Relaxed point defects in Cd3TeS3Mg (P3m1)

Each is one defect in a periodic cell, named by the atoms that it adds and removes. Nearby atoms may have rearranged, and its site needn't be the most stable one. Unless it was free, the lattice is the bulk crystal's, which may come from another functional.

One S vacancy (Cd21Mg7S20Te7, charge +2), relaxed in r2SCAN+rVV10:
55
Lattice="-8.4496 -7.3176 0 -10.5621 3.6588 0 0 0 -13.7593" pbc="T T T"
Te -8.463 -4.905 -12.622
Te -2.066 -1.203 -12.624
Te -8.499 2.464 -12.616
Te -12.672 -4.891 -12.507
Te -14.808 -1.211 -12.511
Te -10.548 -1.202 -12.511
Te -6.337 -1.215 -12.415
Cd -8.436 -4.208 -9.971
Cd -2.688 -1.522 -9.981
Cd -7.878 2.096 -9.972
Cd -12.588 -4.84 -9.729
Cd -14.785 -1.311 -9.735
Cd -10.634 -1.151 -9.732
Cd -6.326 -1.231 -9.585
S -14.727 -3.693 -8.871
S -6.277 -3.687 -8.873
S -10.562 -3.583 -8.875
S -12.732 -0.014 -8.877
S -8.479 -0.044 -8.877
S -4.235 0.058 -8.873
Mg -14.782 -3.663 -6.414
Mg -10.561 -3.652 -6.417
Mg -6.334 -3.671 -6.415
Mg -12.68 0.002 -6.418
Mg -8.455 0.003 -6.419
Mg -4.216 0.005 -6.415
S -12.666 -4.877 -5.853
S -14.787 -1.226 -5.851
S -10.566 -1.21 -5.857
S -6.335 -1.221 -5.867
S -8.452 -4.877 -5.836
S -2.112 -1.22 -5.831
S -8.448 2.441 -5.837
Mg 0.001 0 -5.513
Cd -12.657 -4.876 -3.317
Cd -8.44 -4.737 -3.272
Cd -2.236 -1.29 -3.267
Cd -14.782 -1.239 -3.315
Cd -10.568 -1.209 -3.32
Cd -6.331 -1.224 -3.331
Cd -8.322 2.362 -3.273
S -10.559 3.655 -2.762
S -14.752 -3.658 -2.519
S -10.581 -3.636 -2.527
S -6.297 -3.643 -2.521
S -12.68 -0.036 -2.519
S -8.444 -0.046 -2.523
S -4.26 0.017 -2.519
Cd -8.454 -7.304 -0.207
Cd -14.757 -3.645 -0.008
Cd -10.611 -3.625 -0.019
Cd -6.326 -3.601 -0.012
Cd -12.685 -0.047 -0.009
Cd -8.415 -0.038 -0.016
Cd -4.273 -0.014 -0.009

One S vacancy (Cd21Mg7S20Te7, charge -2), loosely relaxed in r2SCAN+rVV10:
55
Lattice="-8.4496 -7.3176 0 -10.5621 3.6588 0 0 0 -13.7593" pbc="T T T"
Cd -4.182 -0.066 -13.751
Cd -14.834 -3.691 -13.736
Cd -10.506 -3.701 -13.748
Cd -8.39 0.037 -13.729
Te -8.447 -5.212 -12.767
Te -1.888 -1.146 -12.701
Te -12.684 -4.9 -12.496
Te -6.31 -1.298 -12.492
Te -14.776 -1.189 -12.536
Te -10.544 -1.238 -12.516
Te -8.519 2.468 -12.448
Cd -8.423 -4.931 -9.913
Cd -2.029 -1.202 -9.846
Cd -12.666 -4.878 -9.67
Cd -14.754 -1.218 -9.701
Cd -10.538 -1.204 -9.686
Cd -6.311 -1.227 -9.655
Cd -8.36 2.41 -9.685
S -10.504 -3.678 -8.954
S -18.958 -3.664 -8.919
S -6.349 -3.699 -8.941
S -12.653 0.042 -8.905
S -4.157 -0.028 -8.912
S -14.749 -3.642 -8.806
S -8.42 -0.014 -8.814
Mg -8.443 -7.275 -6.465
Mg -6.354 -3.657 -6.469
Mg -10.549 -3.647 -6.483
Mg -4.181 0 -6.438
Mg -12.668 0.051 -6.429
Mg -14.823 -3.653 -6.336
Mg -8.454 0.049 -6.348
S -8.455 -4.841 -5.87
S -12.671 -4.87 -5.811
S -14.783 -1.184 -5.814
S -10.578 -1.203 -5.818
S -6.318 -1.214 -5.836
S -2.074 -1.182 -5.795
S -8.5 2.479 -5.625
Cd -8.909 -5.32 -3.283
Cd -6.356 -1.406 -3.254
Cd -12.725 -4.877 -3.207
Cd -14.774 -1.094 -3.215
Cd -10.691 -1.07 -3.218
Cd -1.778 -0.478 -3.245
Cd -8.694 2.487 -2.919
S -6.54 -3.869 -2.6
S -12.729 0.343 -2.593
S -14.822 -3.584 -2.516
S -10.682 -3.511 -2.504
S -8.42 -0.11 -2.504
S -4.297 -0.039 -2.522
Cd -10.365 3.3 -0.868
Cd -6.426 -3.722 -0.073
Cd -12.666 0.017 -0.08

One S vacancy (Cd21Mg7S20Te7, charge -1, atomic moments summing to 0.5 μB), loosely relaxed in r2SCAN+rVV10:
55
Lattice="-8.4496 -7.3176 0 -10.5621 3.6588 0 0 0 -13.7593" pbc="T T T"
Cd -12.648 0.016 -13.754
Cd -4.204 -0.04 -13.756
Cd -14.822 -3.653 -13.744
Cd -10.58 -3.677 -13.735
Cd -8.394 0.02 -13.739
Te -8.463 -5.112 -12.748
Te -1.906 -1.105 -12.727
Te -8.634 2.546 -12.687
Te -12.724 -4.894 -12.474
Te -14.771 -1.184 -12.487
Te -10.522 -1.235 -12.478
Te -6.309 -1.241 -12.455
Cd -8.458 -4.911 -9.894
Cd -2.059 -1.199 -9.869
Cd -8.447 2.451 -9.858
Cd -14.782 -1.204 -9.651
Cd -12.687 -4.876 -9.642
Cd -10.552 -1.214 -9.646
Cd -6.321 -1.22 -9.614
S -18.99 -3.653 -8.946
S -14.825 -3.665 -8.879
S -10.524 -3.684 -8.91
S -6.392 -3.693 -8.905
S -4.156 -0.03 -8.896
S -12.667 0.06 -8.894
S -8.436 0.052 -8.884
Mg -8.429 -7.293 -6.494
Mg -14.835 -3.657 -6.41
Mg -10.545 -3.679 -6.438
Mg -6.376 -3.679 -6.434
Mg -12.653 0.048 -6.424
Mg -8.446 0.049 -6.416
Mg -4.175 -0.006 -6.425
S -12.696 -4.874 -5.829
S -14.778 -1.193 -5.831
S -10.553 -1.216 -5.837
S -6.32 -1.217 -5.847
S -8.464 -4.906 -5.732
S -2.04 -1.172 -5.718
S -8.497 2.47 -5.68
Cd -6.268 -1.313 -3.274
Cd -14.767 -1.16 -3.251
Cd -10.577 -1.184 -3.253
Cd -12.766 -4.884 -3.247
Cd -8.644 -5.192 -3.106
Cd -1.731 -0.948 -3.141
Cd -8.737 2.456 -3.044
S -6.425 -3.762 -2.541
S -14.9 -3.633 -2.53
S -10.671 -3.618 -2.509
S -8.385 -0.077 -2.516
S -4.139 -0.034 -2.538
S -12.663 0.145 -2.541
Cd -10.54 3.597 -0.945
Cd -6.379 -3.667 -0.004

One Te vacancy (Cd21Mg7S21Te6, charge +2), loosely relaxed in r2SCAN+rVV10:
55
Lattice="-8.4496 -7.3176 0 -10.5621 3.6588 0 0 0 -13.7593" pbc="T T T"
Cd -12.709 0.025 -13.635
Te -12.498 -5 -12.491
Te -14.88 -1.264 -12.498
Te -10.521 -1.253 -12.508
Te -6.545 -1.318 -12.493
Te -2.106 -1.107 -12.503
Te -8.39 2.611 -12.503
Cd -14.762 -1.23 -9.655
Cd -10.554 -1.201 -9.666
Cd -2.127 -1.228 -9.663
Cd -8.434 2.44 -9.654
Cd -12.682 -4.888 -9.641
Cd -6.343 -1.207 -9.638
Cd -8.444 -4.877 -8.975
S -14.779 -3.661 -8.929
S -10.597 -3.631 -8.904
S -6.29 -3.643 -8.899
S -12.668 0 -8.94
S -8.453 0.009 -8.932
S -4.228 -0.008 -8.931
S -10.566 3.61 -8.906
Mg -14.78 -3.66 -6.481
Mg -12.674 0.004 -6.492
Mg -8.455 0.011 -6.483
Mg -4.231 -0.004 -6.483
Mg -10.613 -3.617 -6.442
Mg -6.277 -3.633 -6.438
Mg -10.57 3.594 -6.444
S -12.681 -4.891 -5.875
S -8.45 -4.878 -5.934
S -14.76 -1.228 -5.859
S -10.567 -1.189 -5.854
S -6.348 -1.202 -5.878
S -2.135 -1.231 -5.853
S -8.434 2.443 -5.87
Cd -8.447 -4.883 -3.368
Cd -6.364 -1.174 -3.351
Cd -12.694 -4.924 -3.347
Cd -2.159 -1.262 -3.319
Cd -14.711 -1.237 -3.327
Cd -10.581 -1.15 -3.322
Cd -8.399 2.449 -3.34
S -10.555 -3.652 -2.639
S -6.33 -3.666 -2.645
S -0.007 0 -2.62
S -14.753 -3.662 -2.517
S -8.46 0.028 -2.522
S -4.247 -0.023 -2.511
S -12.676 0.004 -2.424
Cd -10.8 -3.506 -0.199
Cd -6.091 -3.531 -0.207
Cd -10.547 3.356 -0.177
Cd -14.577 -3.708 -0.015
Cd -4.39 -0.13 -0.007
Cd -8.508 0.16 -0.019

One Te vacancy (Cd21Mg7S21Te6, charge -2), loosely relaxed in r2SCAN+rVV10:
55
Lattice="-8.4496 -7.3176 0 -10.5621 3.6588 0 0 0 -13.7593" pbc="T T T"
Cd -4.24 -0.106 -13.669
Cd -12.751 0.115 -13.713
Cd -14.581 -3.541 -13.647
Cd -8.643 0.19 -13.639
Te -12.363 -4.847 -12.66
Te -15.095 -0.987 -12.654
Te -10.674 -1.409 -12.623
Te -6.493 -1.293 -12.616
Te -1.828 -1.014 -12.625
Te -8.501 2.739 -12.625
Cd -8.392 -6.062 -12.415
Cd -8.431 -5.044 -9.926
Cd -12.595 -4.904 -9.812
Cd -14.842 -1.257 -9.814
Cd -10.561 -1.28 -9.783
Cd -6.329 -1.295 -9.774
Cd -2.084 -1.271 -9.816
Cd -8.438 2.398 -9.819
S -14.743 -3.708 -8.99
S -12.703 -0.068 -8.987
S -8.442 -0.047 -8.97
S -4.219 -0.041 -8.978
S -10.514 -3.701 -8.922
S -6.354 -3.706 -8.911
S -10.543 3.453 -8.804
Mg -14.773 -3.703 -6.534
Mg -10.555 -3.693 -6.488
Mg -6.339 -3.696 -6.479
Mg -12.684 -0.035 -6.533
Mg -8.451 -0.016 -6.52
Mg -4.233 -0.042 -6.523
Mg -10.555 3.566 -6.405
S -12.677 -4.926 -5.864
S -8.448 -4.934 -5.9
S -14.776 -1.27 -5.865
S -10.564 -1.23 -5.863
S -6.351 -1.239 -5.856
S -2.154 -1.276 -5.829
S -8.4 2.396 -5.802
Cd -8.453 -4.962 -3.34
Cd -12.688 -4.901 -3.282
Cd -14.779 -1.234 -3.288
Cd -10.553 -1.219 -3.278
Cd -6.367 -1.22 -3.274
Cd -2.052 -1.175 -3.253
Cd -8.509 2.492 -3.216
S -10.568 -3.674 -2.611
S -6.341 -3.675 -2.603
S -14.769 -3.662 -2.469
S -12.678 0.006 -2.512
S -8.467 0.018 -2.461
S -4.243 -0.027 -2.49
S -8.461 -7.304 -2.411
Cd -9.857 -3.927 -0.064
Cd -7.083 -3.863 -0.06

One Te vacancy (Cd21Mg7S21Te6, charge -1, atomic moments summing to 0.5 μB), relaxed in r2SCAN+rVV10:
55
Lattice="-8.4496 -7.3176 0 -10.5621 3.6588 0 0 0 -13.7593" pbc="T T T"
Cd -9.919 -3.95 -13.725
Cd -7.02 -3.871 -13.725
Cd -14.581 -3.516 -13.693
Cd -4.259 -0.12 -13.724
Cd -8.652 0.213 -13.675
Cd -8.4 -6.185 -12.676
Te -12.422 -4.88 -12.643
Te -10.654 -1.407 -12.619
Te -6.511 -1.277 -12.622
Te -15.031 -0.975 -12.638
Te -1.877 -1.024 -12.597
Te -8.468 2.746 -12.584
Cd -8.431 -5.04 -9.896
Cd -12.627 -4.923 -9.799
Cd -14.802 -1.266 -9.808
Cd -10.556 -1.266 -9.782
Cd -6.346 -1.282 -9.779
Cd -2.133 -1.288 -9.791
Cd -8.399 2.387 -9.781
S -14.736 -3.698 -8.957
S -10.504 -3.721 -8.982
S -6.366 -3.727 -8.973
S -12.688 -0.067 -8.96
S -8.45 -0.045 -8.951
S -4.241 -0.049 -8.956
S -10.55 3.521 -8.911
Mg -14.771 -3.689 -6.494
Mg -10.552 -3.696 -6.523
Mg -6.346 -3.693 -6.516
Mg -12.682 -0.033 -6.496
Mg -8.455 -0.022 -6.491
Mg -4.231 -0.036 -6.493
Mg -10.554 3.595 -6.475
S -8.449 -4.927 -5.913
S -10.565 -1.253 -5.851
S -12.661 -4.911 -5.847
S -6.351 -1.252 -5.848
S -2.123 -1.256 -5.844
S -14.796 -1.246 -5.849
S -8.425 2.411 -5.821
Cd -8.452 -4.979 -3.358
Cd -12.651 -4.889 -3.262
Cd -14.815 -1.212 -3.268
Cd -10.55 -1.245 -3.267
Cd -6.376 -1.237 -3.266
Cd -2.015 -1.157 -3.263
Cd -8.526 2.512 -3.232
S -14.764 -3.658 -2.494
S -10.523 -3.687 -2.513
S -6.386 -3.679 -2.512
S -12.678 0.013 -2.54
S -8.472 0.034 -2.479
S -4.234 -0.036 -2.522
S -8.451 -7.286 -2.338
Cd -12.709 0.112 -0.001

One Cd vacancy (Cd20Mg7S21Te7, charge -2), loosely relaxed in r2SCAN+rVV10:
55
Lattice="-8.4496 -7.3176 0 -10.5621 3.6588 0 0 0 -13.7593" pbc="T T T"
Cd -14.954 -3.723 -13.687
Cd -10.459 -3.739 -13.7
Cd -6.495 -3.731 -13.664
Cd -4.109 -0.101 -13.671
Cd -12.649 0.138 -13.679
Cd -8.406 0.177 -13.684
Te -8.481 -5.248 -12.652
Te -12.727 -4.868 -12.555
Te -10.517 -1.248 -12.557
Te -1.804 -1.046 -12.635
Te -8.804 2.633 -12.638
Te -14.761 -1.184 -12.544
Te -6.34 -1.227 -12.517
Cd -8.457 -4.878 -9.899
Cd -2.119 -1.224 -9.887
Cd -8.444 2.441 -9.889
Cd -12.677 -4.87 -9.739
Cd -14.783 -1.217 -9.729
Cd -10.564 -1.222 -9.743
Cd -6.335 -1.214 -9.697
S -14.8 -3.665 -8.911
S -10.552 -3.664 -8.916
S -6.355 -3.67 -8.922
S -12.674 0.012 -8.912
S -8.455 0.016 -8.917
S -4.21 0 -8.912
S -0.003 0 -8.927
Mg -14.796 -3.662 -6.47
Mg -10.556 -3.66 -6.474
Mg -6.349 -3.666 -6.482
Mg -12.677 0.01 -6.47
Mg -8.453 0.012 -6.478
Mg -4.216 -0.002 -6.472
Mg -0.004 0.002 -6.502
S -12.676 -4.876 -5.819
S -8.452 -4.875 -5.829
S -14.791 -1.216 -5.819
S -10.563 -1.215 -5.818
S -6.339 -1.219 -5.834
S -2.116 -1.219 -5.824
S -8.452 2.441 -5.833
Cd -6.333 -1.222 -3.258
Cd -8.544 2.495 -3.255
Cd -8.445 -4.984 -3.25
Cd -12.679 -4.882 -3.237
Cd -14.793 -1.212 -3.236
Cd -10.556 -1.212 -3.235
Cd -2.017 -1.162 -3.243
S -14.803 -3.667 -2.503
S -10.55 -3.664 -2.512
S -6.357 -3.659 -2.488
S -12.678 0.015 -2.499
S -8.436 0.017 -2.499
S -4.216 -0.015 -2.493
S -8.447 -7.316 -2.351

One Cd vacancy (Cd20Mg7S21Te7, charge -1, atomic moments summing to 0.7 μB), loosely relaxed in r2SCAN+rVV10:
55
Lattice="-8.4496 -7.3176 0 -10.5621 3.6588 0 0 0 -13.7593" pbc="T T T"
Cd -14.995 -3.66 -13.735
Cd -10.5 -3.75 -13.727
Cd -6.532 -3.721 -13.696
Cd -4.041 -0.034 -13.722
Cd -12.59 0.068 -13.713
Cd -8.376 0.16 -13.694
Te -8.522 -5.254 -12.625
Te -12.795 -4.849 -12.553
Te -1.735 -1.088 -12.599
Te -8.861 2.619 -12.615
Te -10.471 -1.279 -12.542
Te -14.783 -1.154 -12.542
Te -6.259 -1.217 -12.544
Cd -8.469 -4.852 -9.863
Cd -2.075 -1.208 -9.79
Cd -8.467 2.439 -9.832
Cd -12.68 -4.873 -9.714
Cd -14.793 -1.22 -9.702
Cd -10.563 -1.224 -9.711
Cd -6.332 -1.218 -9.696
S -8.44 -7.291 -8.91
S -14.811 -3.671 -8.927
S -10.568 -3.662 -8.91
S -6.36 -3.665 -8.925
S -12.677 0.01 -8.923
S -8.448 0.011 -8.924
S -4.202 -0.008 -8.93
Mg -8.452 -7.312 -6.478
Mg -14.803 -3.663 -6.473
Mg -10.56 -3.662 -6.459
Mg -6.352 -3.664 -6.475
Mg -12.676 0.007 -6.469
Mg -8.451 0.009 -6.473
Mg -4.215 -0.003 -6.476
S -12.684 -4.878 -5.83
S -8.454 -4.874 -5.829
S -14.792 -1.218 -5.828
S -10.562 -1.215 -5.824
S -6.335 -1.217 -5.838
S -2.114 -1.221 -5.837
S -8.455 2.438 -5.838
Cd -8.453 -4.997 -3.259
Cd -12.684 -4.883 -3.255
Cd -14.798 -1.207 -3.251
Cd -6.333 -1.222 -3.266
Cd -2.002 -1.166 -3.267
Cd -8.561 2.491 -3.27
Cd -10.548 -1.215 -3.247
S -14.816 -3.666 -2.515
S -10.557 -3.668 -2.517
S -6.367 -3.663 -2.492
S -12.675 0.011 -2.504
S -8.433 0.018 -2.492
S -4.202 -0.019 -2.507
S -10.563 3.655 -2.33

One interstitial S atom (Cd21Mg7S22Te7, charge -2), relaxed in r2SCAN+rVV10:
57
Lattice="-8.4496 -7.3176 0 -10.5621 3.6588 0 0 0 -13.7593" pbc="T T T"
Cd -6.345 -3.7 -13.722
Cd -18.976 -3.635 -13.728
Cd -14.822 -3.629 -13.729
Te -10.561 -1.209 -12.652
Te -12.681 -4.863 -12.504
Te -6.332 -1.23 -12.502
Te -2.101 -1.214 -12.506
Te -8.453 -4.875 -12.388
Te -14.792 -1.214 -12.385
Te -8.448 2.45 -12.396
Cd -10.557 -1.216 -9.851
Cd -12.798 -4.888 -9.683
Cd -6.258 -1.311 -9.678
Cd -2.057 -1.108 -9.686
Cd -8.507 -4.834 -9.511
Cd -14.722 -1.191 -9.511
Cd -8.456 2.376 -9.522
S -10.707 -3.61 -8.996
S -8.415 -0.14 -8.994
S -12.563 0.101 -8.995
S -4.217 0.003 -8.868
S -8.409 -7.283 -8.805
S -6.328 -3.707 -8.812
S -14.839 -3.641 -8.805
Mg -10.944 -3.538 -6.542
Mg -8.352 -0.375 -6.539
Mg -12.392 0.269 -6.541
Mg -4.222 0.005 -6.402
Mg -8.237 -7.127 -6.31
Mg -6.286 -3.937 -6.316
Mg -15.059 -3.563 -6.307
S -8.878 -4.593 -6.02
S -14.334 -1.002 -6.023
S -8.467 1.941 -6.006
S -12.905 -4.876 -5.813
S -6.217 -1.416 -5.811
S -10.557 -1.211 -5.824
S -1.998 -1.018 -5.812
S -16.908 -2.429 -5.043
Cd -8.374 -4.915 -3.526
Cd -14.866 -1.261 -3.527
Cd -8.449 2.532 -3.515
Cd -12.65 -4.85 -3.277
Cd -2.095 -1.251 -3.274
Cd -10.563 -1.217 -3.275
Cd -6.37 -1.215 -3.276
S -14.759 -3.671 -2.463
S -10.5 -3.685 -2.534
S -6.339 -3.629 -2.455
S -12.733 -0.041 -2.535
S -4.223 -0.001 -2.523
S -0.025 -0.011 -2.462
S -8.456 0.068 -2.537
Cd -10.519 -3.717 -0.027
Cd -12.763 -0.004 -0.029
Cd -4.222 0.004 -0.005
Cd -8.406 0.071 -0.031

One interstitial Te atom (Cd21Mg7S21Te8, charge -2), loosely relaxed in r2SCAN+rVV10:
57
Lattice="-8.4496 -7.3176 0 -10.5621 3.6588 0 0 0 -13.7593" pbc="T T T"
Cd -10.463 -3.714 -13.661
Cd -12.789 -0.045 -13.668
Cd -4.233 -0.01 -13.724
Cd -8.441 0.14 -13.681
Te -12.672 -4.854 -12.495
Te -8.33 -4.911 -12.489
Te -14.872 -1.292 -12.483
Te -10.563 -1.204 -12.549
Te -6.368 -1.24 -12.499
Te -2.071 -1.21 -12.508
Te -8.481 2.581 -12.495
Cd -10.559 -1.209 -9.764
Cd -8.418 -4.869 -9.704
Cd -12.685 -4.841 -9.684
Cd -14.792 -1.234 -9.701
Cd -6.354 -1.24 -9.677
Cd -2.075 -1.21 -9.692
Cd -8.465 2.467 -9.716
S -4.223 0.006 -8.994
S -10.542 -3.631 -8.943
S -12.662 -0.014 -8.942
S -8.474 0.014 -8.937
S -8.461 -7.298 -8.823
S -14.791 -3.672 -8.829
S -6.314 -3.65 -8.819
Mg -4.229 0.006 -6.564
Mg -10.498 -3.638 -6.514
Mg -12.696 -0.062 -6.513
Mg -8.503 0.055 -6.51
Mg -14.748 -3.721 -6.361
Mg -0.079 -0.003 -6.35
Mg -6.305 -3.594 -6.346
S -12.537 -4.913 -5.928
S -2.224 -1.316 -5.938
S -6.378 -1.079 -5.939
S -8.421 -4.846 -5.84
S -14.775 -1.264 -5.833
S -10.567 -1.215 -5.832
S -8.493 2.457 -5.834
Cd -12.036 -5.074 -3.376
Cd -2.591 -1.651 -3.386
Cd -6.51 -0.616 -3.391
Cd -8.146 -4.64 -3.306
Cd -14.666 -1.669 -3.311
Cd -10.563 -1.221 -3.264
Cd -8.854 2.592 -3.303
S -6.195 -2.965 -2.769
S -0.717 -0.168 -2.804
S -14.233 -4.18 -2.748
S -4.251 -0.011 -2.471
S -10.258 -3.587 -2.431
S -12.758 -0.279 -2.439
S -8.66 0.234 -2.449
Te -16.872 -2.444 -1.847
Cd -14.703 -3.754 -0.26
Cd -6.292 -3.549 -0.276
Cd -0.126 0.009 -0.303

One interstitial Te atom (Cd21Mg7S21Te8, charge -1, atomic moments summing to 0.7 μB), loosely relaxed in r2SCAN+rVV10:
57
Lattice="-8.4496 -7.3176 0 -10.5621 3.6588 0 0 0 -13.7593" pbc="T T T"
Cd -12.734 -0.097 -13.698
Cd -4.228 -0.001 -13.73
Cd -6.473 -3.544 -13.503
Te -12.762 -4.819 -12.594
Te -10.493 -1.24 -12.587
Te -2.088 -1.249 -12.575
Te -8.492 2.367 -12.619
Te -8.569 -4.963 -12.417
Te -14.84 -1.24 -12.398
Te -6.355 -1.079 -12.364
Cd -12.621 -4.923 -9.796
Cd -10.45 -1.252 -9.78
Cd -2.049 -1.259 -9.777
Cd -8.417 2.431 -9.798
Cd -8.417 -4.904 -9.628
Cd -14.681 -1.269 -9.628
Cd -6.305 -1.243 -9.579
S -12.551 -0.027 -8.955
S -4.141 -0.035 -8.952
S -14.74 -3.738 -8.95
S -10.552 -3.668 -8.93
S -6.275 -3.707 -8.869
S -8.418 0.018 -8.875
S -10.525 3.614 -8.92
Mg -14.731 -3.736 -6.521
Mg -10.524 -3.685 -6.497
Mg -12.54 -0.06 -6.533
Mg -4.165 -0.084 -6.531
Mg -10.545 3.634 -6.484
Mg -6.278 -3.717 -6.429
Mg -8.417 0.017 -6.429
S -14.652 -1.281 -5.959
S -12.616 -4.979 -5.945
S -8.425 -4.895 -5.856
S -6.292 -1.255 -5.853
S -2.078 -1.306 -5.892
S -8.423 2.486 -5.88
S -10.473 -1.277 -5.809
Cd -14.223 -1.544 -3.486
Cd -12.635 -5.311 -3.43
Cd -2.172 -1.524 -3.353
Cd -8.667 -4.788 -3.307
Cd -6.494 -1.009 -3.332
Cd -8.58 2.925 -3.338
Cd -10.248 -1.33 -3.228
S -8.533 0.487 -2.69
S -14.584 -3.972 -2.638
S -10.874 -3.756 -2.586
S -0.347 -0.007 -2.602
S -4.233 -0.317 -2.487
S -12.431 -0.186 -2.455
Te -6.055 -5.025 -2.177
S -7.801 -2.576 -1.94
Cd -8.398 -0.09 -0.238
Cd -8.44 -7.309 -0.111
Cd -10.58 -3.701 -0.078
Cd -14.912 -3.585 -0.136

One interstitial Mg atom (Cd21Mg8S21Te7, charge +2), relaxed in r2SCAN+rVV10:
57
Lattice="-8.4496 -7.3176 0 -10.5621 3.6588 0 0 0 -13.7593" pbc="T T T"
Cd -14.733 -3.674 -13.741
Cd -6.334 -3.612 -13.743
Cd -0.059 -0.039 -13.731
Te -12.632 -4.907 -12.504
Te -10.578 -1.232 -12.504
Te -6.363 -1.171 -12.506
Te -2.171 -1.248 -12.501
Te -8.435 -4.895 -12.396
Te -14.802 -1.227 -12.373
Te -8.446 2.458 -12.409
Mg -16.895 -2.426 -10.709
Cd -12.846 -4.899 -9.707
Cd -6.207 -1.341 -9.705
Cd -10.546 -1.215 -9.699
Cd -2.043 -1.057 -9.705
Cd -8.776 -4.68 -9.552
Cd -8.456 2.07 -9.567
Cd -14.457 -1.032 -9.513
S -6.332 -3.844 -9.006
S -18.843 -3.55 -9.006
S -14.961 -3.566 -9.003
S -4.21 0.008 -8.88
S -10.826 -3.582 -8.802
S -8.364 -0.253 -8.806
S -12.468 0.194 -8.799
Mg -6.338 -3.695 -6.498
Mg -18.975 -3.635 -6.497
Mg -14.824 -3.64 -6.494
Mg -8.427 -0.05 -6.352
Mg -4.222 0.004 -6.419
Mg -10.619 -3.646 -6.348
Mg -12.63 0.049 -6.347
S -8.464 -4.868 -5.874
S -14.771 -1.206 -5.883
S -8.45 2.426 -5.869
S -12.741 -4.868 -5.843
S -6.308 -1.276 -5.846
S -10.557 -1.217 -5.775
S -2.071 -1.162 -5.842
Cd -12.705 -4.87 -3.293
Cd -8.434 -4.896 -3.315
Cd -6.327 -1.256 -3.297
Cd -14.8 -1.224 -3.324
Cd -2.079 -1.197 -3.292
Cd -8.443 2.455 -3.309
Cd -10.556 -1.221 -3.237
S -4.223 -0.005 -2.562
S -18.988 -3.656 -2.478
S -10.552 -3.687 -2.527
S -6.339 -3.685 -2.489
S -14.8 -3.642 -2.488
S -12.697 0.001 -2.527
S -8.43 0.013 -2.525
Cd -4.25 -0.007 -0.066
Cd -10.565 -3.655 -0.03
Cd -12.67 -0.007 -0.029
Cd -8.49 -0.015 -0.027

One interstitial Cd atom (Cd22Mg7S21Te7, charge +2), relaxed in r2SCAN+rVV10:
57
Lattice="-8.4496 -7.3176 0 -10.5621 3.6588 0 0 0 -13.7593" pbc="T T T"
Cd -14.767 -3.679 -13.75
Cd -0.061 -0.009 -13.747
Te -12.67 -4.912 -12.494
Te -8.557 -4.806 -12.461
Te -10.54 -1.257 -12.499
Te -6.317 -1.176 -12.506
Te -2.163 -1.225 -12.495
Te -14.686 -1.149 -12.473
Te -8.475 2.316 -12.487
Cd -16.9 -2.442 -11.251
Cd -12.739 -4.898 -9.671
Cd -6.277 -1.255 -9.681
Cd -10.552 -1.221 -9.664
Cd -2.094 -1.152 -9.678
Cd -8.604 -4.777 -9.516
Cd -14.621 -1.126 -9.524
Cd -8.456 2.252 -9.544
S -6.33 -3.716 -8.955
S -18.955 -3.623 -8.953
S -14.851 -3.628 -8.957
S -10.689 -3.622 -8.856
S -8.413 -0.125 -8.861
S -4.218 0.002 -8.897
S -12.572 0.089 -8.865
Mg -18.999 -3.652 -6.475
Mg -6.336 -3.673 -6.476
Mg -14.807 -3.649 -6.477
Mg -10.595 -3.656 -6.402
Mg -12.657 0.023 -6.41
Mg -8.439 -0.024 -6.406
Mg -4.224 -0.002 -6.445
S -12.714 -4.876 -5.87
S -8.455 -4.876 -5.874
S -14.782 -1.214 -5.866
S -10.563 -1.219 -5.853
S -6.324 -1.248 -5.87
S -2.094 -1.194 -5.863
S -8.452 2.436 -5.866
Cd -12.718 -4.882 -3.336
Cd -8.426 -4.899 -3.327
Cd -6.318 -1.254 -3.336
Cd -14.806 -1.227 -3.317
Cd -10.565 -1.219 -3.329
Cd -2.088 -1.196 -3.326
Cd -8.446 2.47 -3.318
S -10.565 -3.679 -2.602
S -12.683 0.002 -2.572
S -8.439 0.004 -2.599
S -4.223 -0.005 -2.578
S -19.002 -3.656 -2.495
S -6.343 -3.674 -2.504
S -14.796 -3.649 -2.498
Cd -10.756 -3.602 -0.14
Cd -8.442 -0.198 -0.134
Cd -4.226 0.002 -0.09
Cd -12.481 0.096 -0.101
Cd -6.345 -3.608 0.001

S in place of one Mg atom (Cd21Mg6S22Te7, charge -2), relaxed in r2SCAN+rVV10:
56
Lattice="-8.4496 -7.3176 0 -10.5621 3.6588 0 0 0 -13.7593" pbc="T T T"
Cd -6.34 -3.757 -13.757
Cd -10.547 3.499 -13.675
Te -12.683 -4.947 -12.606
Te -10.564 -1.317 -12.57
Te -8.44 -4.992 -12.484
Te -14.773 -1.321 -12.522
Te -6.35 -1.304 -12.52
Te -2.144 -1.329 -12.473
Te -8.423 2.318 -12.412
Cd -12.754 -4.905 -9.788
Cd -6.351 -1.252 -9.678
Cd -14.834 -1.231 -9.682
Cd -10.594 -1.202 -9.738
Cd -8.484 -4.99 -9.608
Cd -2.052 -1.172 -9.626
Cd -8.578 2.465 -9.53
S -10.649 -3.668 -9.045
S -12.717 -0.007 -8.97
S -4.252 0.003 -8.967
S -14.815 -3.674 -8.939
S -6.376 -3.687 -8.903
S -8.471 -0.049 -8.941
S -0.049 -0.007 -8.761
Mg -10.893 -3.385 -6.654
Mg -14.846 -3.7 -6.477
Mg -8.398 -0.056 -6.482
Mg -4.181 0.05 -6.506
Mg -12.77 0.157 -6.512
Mg -6.296 -3.671 -6.441
S -12.705 -4.831 -5.864
S -14.723 -1.251 -5.888
S -6.215 -1.179 -5.9
S -2.231 -1.195 -5.881
S -10.688 -1.01 -5.901
S -8.319 2.298 -5.897
S -7.907 -5.486 -5.742
S -8.713 -3.503 -5.714
Cd -10.505 -1.408 -3.398
Cd -14.743 -1.311 -3.353
Cd -6.316 -1.319 -3.385
Cd -2.096 -1.338 -3.429
Cd -8.45 2.31 -3.44
Cd -8.301 -5.172 -3.252
Cd -12.642 -4.973 -3.317
S -14.787 -3.759 -2.555
S -10.469 -3.843 -2.563
S -12.617 -0.132 -2.553
S -8.432 -0.136 -2.553
S -6.278 -3.748 -2.513
S -4.208 -0.101 -2.537
S -10.545 3.402 -2.414
Cd -10.512 -3.778 -0.057
Cd -12.682 -0.077 -0.051
Cd -14.861 -3.754 -0.045
Cd -8.451 -0.062 -0.041
Cd -4.221 -0.109 -0.029
